Relaxed surfaces of Ba9K4Na14O18 (C2/m)

Miller indices refer to the conventional cell with roughly a = 20.5 Å, b = 3.9 Å, c = 19.6 Å, beta = 90.1°. A slab's termination, or an adsorbate's site, needn't be the most stable one. Unless it was free, the lattice is the bulk crystal's, which may come from another functional.

A (001) slab (9 Ba, 4 K, 14 Na and 18 O atoms), relaxed in r2SCAN+rVV10:
45
Lattice="3.9321 0 0 -1.966 10.2488 0 0 0 33.6938" pbc="T T F"
K 0 2.321 7.779
K 0 8.974 7.791
Na 1.966 5.679 8.294
O 1.966 1.098 9.013
O 0 4.609 9.01
O 1.966 7.858 9.055
Ba 1.966 10.206 10.528
Ba 1.966 3.363 10.583
Ba 0 6.81 10.625
O 0 2.247 12.105
O 1.966 5.636 12.146
O 0 9.089 12.135
Na 1.966 1.088 12.935
Na 0 4.513 12.958
Na 1.966 7.956 12.955
Na 0 2.237 14.47
Na 1.966 5.663 14.483
Na 0 9.08 14.484
O 1.966 1.104 15.293
O 0 4.516 15.305
O 1.966 7.942 15.302
Ba 1.966 3.381 16.843
Ba 1.966 10.215 16.847
Ba 0 6.799 16.851
O 0 2.239 18.391
O 1.966 5.664 18.389
O 0 9.076 18.401
Na 1.966 1.1 19.209
Na 0 4.517 19.21
Na 1.966 7.944 19.224
Na 0 2.225 20.739
Na 1.966 5.667 20.736
Na 0 9.093 20.759
O 0 4.544 21.548
O 1.966 1.092 21.559
O 1.966 7.933 21.589
Ba 1.966 3.371 23.069
Ba 0 6.818 23.111
Ba 1.966 10.223 23.166
O 0 2.322 24.639
O 1.966 5.571 24.684
O 0 9.083 24.681
Na 0 4.502 25.4
K 1.966 1.207 25.903
K 1.966 7.86 25.915

A (001) slab (18 Ba, 8 K, 28 Na and 36 O atoms), relaxed in r2SCAN+rVV10 with the first 48 atoms held:
90
Lattice="3.9321 0 0 -1.966 10.2488 0 0 0 53.3677" pbc="T T F"
Ba 0 6.801 16.843
Ba 1.966 10.215 16.847
Ba 1.966 3.379 16.85
O 0 2.242 18.397
O 1.966 5.664 18.383
O 0 9.073 18.399
Na 1.966 1.105 19.221
Na 0 4.525 19.202
Na 1.966 7.933 19.216
Na 1.966 5.65 20.727
Na 0 9.076 20.746
Na 0 2.26 20.755
O 0 4.56 21.543
O 1.966 1.088 21.562
O 1.966 7.923 21.585
Ba 1.966 3.396 23.132
Ba 0 6.787 23.099
Ba 1.966 10.209 23.103
O 0 9.071 24.614
O 0 2.381 24.678
O 1.966 5.545 24.745
Na 0 4.584 25.543
K 1.966 1.149 25.736
K 1.966 7.829 25.794
K 0 2.42 27.574
K 0 9.099 27.632
Na 1.966 5.665 27.825
O 0 4.704 28.622
O 1.966 7.868 28.69
O 1.966 1.178 28.754
Ba 0 6.853 30.236
Ba 0 0.04 30.265
Ba 1.966 3.461 30.269
O 0 2.326 31.783
O 1.966 5.688 31.825
O 0 9.161 31.806
Na 1.966 1.173 32.622
Na 0 4.599 32.641
Na 1.966 7.988 32.613
Na 0 9.144 34.147
Na 0 2.316 34.152
Na 1.966 5.724 34.166
O 1.966 1.176 34.969
O 0 4.585 34.985
O 1.966 8.007 34.971
Ba 0 0.034 36.521
Ba 1.966 3.448 36.524
Ba 0 6.869 36.517
K 0 2.321 7.779
K 0 8.974 7.791
Na 1.966 5.679 8.294
O 1.966 1.098 9.013
O 0 4.609 9.01
O 1.966 7.858 9.055
Ba 1.966 10.206 10.528
Ba 1.966 3.363 10.583
Ba 0 6.81 10.625
O 0 2.247 12.105
O 1.966 5.636 12.146
O 0 9.089 12.135
Na 1.966 1.088 12.935
Na 0 4.513 12.958
Na 1.966 7.956 12.955
Na 0 2.237 14.47
Na 1.966 5.663 14.483
Na 0 9.08 14.484
O 1.966 1.104 15.293
O 0 4.516 15.305
O 1.966 7.942 15.302
O 0 2.307 38.065
O 1.966 5.732 38.063
O 0 9.144 38.075
Na 1.966 1.168 38.883
Na 0 4.586 38.884
Na 1.966 8.012 38.898
Na 0 2.293 40.413
Na 1.966 5.736 40.41
Na 0 9.161 40.433
O 1.966 1.16 41.233
O 0 4.612 41.222
O 1.966 8.002 41.263
Ba 1.966 3.439 42.743
Ba 0 0.043 42.84
Ba 0 6.886 42.785
O 0 2.39 44.313
O 1.966 5.64 44.358
O 0 9.151 44.355
Na 0 4.57 45.074
K 1.966 1.275 45.577
K 1.966 7.928 45.589
